Relaxed structures from a DFT study of an O vacancy near the interface of amorphous Al2O3 on amorphous InGaZnO4

They can include metastable forms and reference structures, such as a clean host or a free molecule. Learned potentials proposed many of the starting structures, and made any amorphous part.

A reaction's end (Al52Ga20H2In20O157Zn20), relaxed in HSE06:
271
Lattice="11 0 0 0 11 0 0 0 25.6374" pbc="T T T"
O 7.565 9.5 0.229
O 0.235 9.925 0.191
Ga 8.29 3.784 0.3
In 2.558 4.008 0.485
O 5.692 7.243 0.634
Zn 6.885 0.255 0.669
Zn 3.469 0.613 0.668
In 3.576 7.585 0.989
In 9.391 9.094 1.04
Ga 5.661 5.359 1.069
O 8.954 5.357 1.076
In 10.934 6.161 1.134
O 1.398 7.733 1.054
O 5.782 3.274 1.195
O 3.808 5.467 1.25
O 3.001 2.264 1.642
O 9.074 2.719 1.617
Zn 10.984 2.909 1.599
O 3.316 9.854 1.555
O 0.355 0.969 1.698
Zn 1.437 9.665 1.785
O 0.905 4.505 2.172
O 5.811 0.317 2.354
O 9.655 7.556 2.508
O 8.79 10.58 2.484
Ga 5.806 2.143 2.574
O 6.355 5.606 2.856
Zn 8.427 5.824 2.931
O 4.276 7.749 3.032
Ga 10.357 0.307 3.074
Ga 2.834 2.054 3.442
In 4.254 9.91 3.442
Zn 8.855 2.88 3.521
O 0.407 9.742 3.471
O 1.059 6.742 3.683
O 7.156 2.091 3.828
O 4.59 2.688 3.888
Ga 10.741 7.998 3.941
Zn 4.989 4.699 3.983
Ga 1.343 4.9 3.961
O 2.887 0.373 4.118
In 7.361 10.932 4.128
Zn 2.88 7.145 4.226
O 9.298 4.577 4.259
In 5.992 7.363 4.263
O 1.627 3.038 4.365
O 6 9.416 4.413
O 10.113 1.469 4.476
O 3.204 5.208 4.558
O 7.873 6.927 4.986
Zn 1.599 10.197 5.031
O 2.959 8.847 5.119
Ga 5.706 2.43 5.507
O 6.162 4.237 5.528
O 8.73 10.089 5.492
Zn 0.131 2.985 5.682
O 10.609 8.138 5.733
O 6.576 0.904 5.95
O 0.858 4.946 5.889
In 8.236 5.035 5.945
O 5.051 6.869 6.108
In 2.789 4.075 6.382
In 9.765 0.553 6.471
In 8.626 8.246 6.544
O 4.143 2.357 6.591
Zn 0.27 6.578 6.718
O 0.811 10.752 6.732
In 3.868 8.329 6.92
O 9.746 2.606 7.035
Zn 2.748 0.971 7.117
O 1.501 2.562 7.188
O 4.149 10.426 7.293
Zn 5.637 5.424 7.365
O 9.375 6.34 7.355
O 1.72 7.728 7.621
In 6.377 10.848 7.682
O 7.441 4.441 7.774
O 7.069 8.844 7.822
Ga 0.822 9.342 7.947
O 4 4.526 8.009
O 8.454 0.434 8.147
In 8.1 2.565 8.5
Ga 4.426 2.742 8.558
O 6.095 1.911 8.67
O 10.154 9.093 8.721
In 0.259 3.034 8.821
Zn 8.554 5.534 9.002
O 4.206 8.355 9.013
O 3.334 1.201 9.121
Ga 3.892 10.252 9.185
O 5.943 6.138 9.252
O 1.99 9.802 9.367
O 10.964 1.135 9.621
O 9.442 3.799 9.622
Zn 2.277 7.614 9.575
In 6.304 8.162 9.655
O 5.695 10.417 9.792
O 1.687 3.932 10.003
In 9.386 10.9 9.98
Zn 1.674 0.533 10.175
O 8.359 7.054 10.243
Ga 10.006 7.924 10.217
Ga 4.726 5.311 10.337
O 4.529 3.455 10.371
O 0.52 6.956 10.434
Zn 6.144 1.262 10.584
O 8.104 1.471 10.6
O 3.252 6.443 10.752
Ga 2.871 3.041 11.174
O 9.772 9.389 11.38
In 1.233 5.365 11.622
O 2.2 1.442 11.744
In 9.237 2.812 11.691
O 5.915 8.492 11.917
O 3.403 9.354 11.893
O 5.482 5.928 12.003
Zn 7.583 6.236 11.979
Ga 4.255 7.532 11.975
O 10.986 3.689 12.188
O 5.273 1.26 12.283
O 8.162 4.469 12.392
Zn 4.997 10.359 12.449
O 2.843 4.27 12.511
O 10.169 1.136 12.871
Ga 1.004 1.279 13.126
O 8.32 7.729 13.21
Ga 9.811 8.916 13.187
Zn 4.341 4.96 13.4
Ga 2.291 9.062 13.358
O 3.3 7.279 13.501
O 0.557 8.23 13.485
O 0.591 5.577 13.704
Ga 6.706 8.409 13.74
Ga 5.931 2.089 13.757
O 7.778 2.179 13.853
Al 0.058 3.947 13.94
O 1.576 10.737 13.929
O 6.29 10.166 14.042
O 5.897 3.922 14.095
Al 7.856 4.023 14.064
O 1.083 2.595 14.381
Al 0.64 6.94 14.737
O 9.509 9.883 14.699
In 9.317 1.019 14.833
O 9.537 3.766 14.85
O 7.564 5.523 15.016
O 5.744 7.547 15.14
O 3.149 9.179 15.089
Al 3.699 7.45 15.316
O 5.315 1.393 15.39
O 4.156 5.632 15.362
Al 5.877 5.398 15.684
O 10.21 7.192 15.721
Al 2.004 10.399 15.66
Al 6.226 10.882 15.651
O 2.019 6.716 15.764
O 3.102 3.347 15.925
Al 8.621 6.446 16.141
O 7.838 0.279 16.246
Al 1.436 2.48 16.155
Al 2.529 5.01 16.152
Al 9.844 8.928 16.215
O 0.553 9.594 16.35
O 2.283 0.951 16.35
O 0.743 4.217 16.42
O 8.151 8.188 16.414
O 10.578 1.82 16.457
Al 4.578 2.624 16.501
Al 9.878 3.513 16.694
O 5.767 3.929 16.784
O 5.582 9.704 16.757
Al 6.425 8.059 16.851
O 8.122 2.74 17.236
O 8.957 5.045 17.207
O 6.687 6.206 17.261
O 4.013 7.649 17.258
Al 7.296 4.237 17.61
O 2.783 10.096 17.714
Al 7.927 1.106 17.799
Al 4.28 9.286 17.849
O 2.625 5.205 17.916
O 4.299 1.801 18.017
O 1.571 2.486 18.147
Al 1.054 9.513 18.054
Al 2.644 0.955 18.222
Al 2.812 6.877 18.339
O 10.225 9.03 18.382
O 10.318 3.431 18.545
Al 1.147 4.286 18.491
O 1.401 7.886 18.601
O 6.527 0.512 18.713
Al 10.921 1.744 18.711
O 6.457 8.244 18.657
O 9.356 0.776 18.778
O 0.097 5.693 18.848
O 0.894 0.119 18.854
Al 7.173 6.636 19.08
Al 9.45 4.977 19.18
O 8.908 6.779 19.19
Al 10.658 7.366 19.161
H 8.057 9.561 19.232
O 7.442 4.665 19.319
Al 5.092 1.407 19.58
O 4.622 9.413 19.607
Al 9.449 10.205 19.556
Al 6.488 9.937 19.711
O 3.578 6.788 19.933
O 3.329 0.749 20.002
O 1.849 4.295 20.312
O 6.023 6.325 20.406
O 0.462 1.849 20.496
O 5.932 2.769 20.5
Al 5.052 7.807 20.583
Al 0.976 0.118 20.718
Al 6.123 4.576 20.82
O 9.707 4.686 20.934
O 10.906 7.424 20.927
O 2.021 9.624 20.891
O 5.656 0.3 20.968
Al 2.959 5.526 20.996
O 10.408 10.246 21.014
H 8.142 10.883 21.049
Al 3.761 10.258 21.06
O 6.606 8.839 21.194
Al 1.297 3.038 21.422
O 4.329 4.575 21.647
Al 1.347 8.164 21.691
Al 0.001 5.745 21.751
Al 6.587 1.661 21.851
O 4.046 8.519 21.893
O 1.811 6.419 22.029
Al 7.624 9.83 22.194
O 8.225 2.375 22.266
O 7.137 4.839 22.34
Al 8.815 4.205 22.398
O 0.959 0.366 22.525
O 2.63 2.459 22.497
O 0.465 4.043 22.601
O 3.83 10.975 22.812
Al 4.094 3.358 22.911
Al 10.531 10.25 22.856
O 9.02 9.134 23.027
O 9.773 5.958 23.065
O 6.978 0.195 23.183
O 5.562 2.393 23.153
O 0.62 8.798 23.239
Al 2.404 0.862 23.288
Al 4.178 8.024 23.55
O 5.003 6.522 23.595
Al 6.534 5.793 23.712
Al 9.266 7.484 23.739
Al 5.3 10.93 23.793
Al 8.624 1.73 23.878
O 9.946 0.563 24.159
O 9.289 3.575 24.184
O 7.568 7.182 24.178
O 5.388 9.202 24.239
Al 0.075 3.962 24.292
O 4.017 3.513 24.674
O 2.815 8.143 24.653
O 2.084 0.572 24.95
Al 5.675 2.707 25.044
Al 1.014 8.407 24.969
O 6.646 4.65 25.112
O 7.47 2.027 25.214
O 0.974 5.157 25.198
O 10.234 7.668 25.225
Al 6.558 8.257 25.172
O 5.153 0.878 25.289
O 0.524 2.596 25.305
Al 0.38 0.769 25.47
